Relaxed point defects in La4Pd3Zn (Pmm2)

Each is one defect in a periodic cell, named by the atoms that it adds and removes. Nearby atoms may have rearranged, and its site needn't be the most stable one. Unless it was free, the lattice is the bulk crystal's, which may come from another functional.

One Zn vacancy (La24Pd18Zn5), relaxed in r2SCAN:
47
Lattice="0 9.341 0 0 0 11.2336 11.9677 0 0" pbc="T T T"
La 0.041 0.03 0.061
La 3.948 0.03 0.061
La 0.041 4.64 0.061
La 3.948 4.64 0.061
Zn 1.995 7.006 0.722
Zn 5.952 7.006 0.722
Zn 10.005 7.006 0.722
Zn 6.006 2.335 0.754
Zn 9.951 2.335 0.754
Pd 5.968 0 2.37
Pd 9.989 0 2.37
Pd 5.968 4.671 2.37
Pd 9.989 4.671 2.37
Pd 1.995 4.785 2.488
Pd 1.995 9.227 2.488
La 0.06 2.335 3.119
La 3.929 2.335 3.119
La 4.003 7.006 3.15
La 7.978 7.006 3.125
La 11.954 7.006 3.15
La 7.978 2.335 3.186
La 1.995 4.683 5.68
La 5.977 4.677 5.68
La 9.98 4.677 5.68
La 1.995 9.329 5.68
La 5.977 9.334 5.68
La 9.98 9.334 5.68
Pd 0.008 2.335 6.154
Pd 3.981 2.335 6.154
Pd 7.978 2.335 6.209
Pd 3.997 7.006 6.207
Pd 7.978 7.006 6.171
Pd 11.96 7.006 6.207
Pd 7.978 4.678 8.093
Pd 7.978 9.333 8.093
Pd 0.008 0.008 8.158
Pd 3.981 0.008 8.158
Pd 0.008 4.663 8.158
Pd 3.981 4.663 8.158
La 1.995 2.335 8.564
La 5.958 2.335 8.628
La 9.999 2.335 8.628
La 1.995 7.006 8.67
La 5.967 7.006 8.652
La 9.99 7.006 8.652
La 7.978 0.008 11.224
La 7.978 4.663 11.224
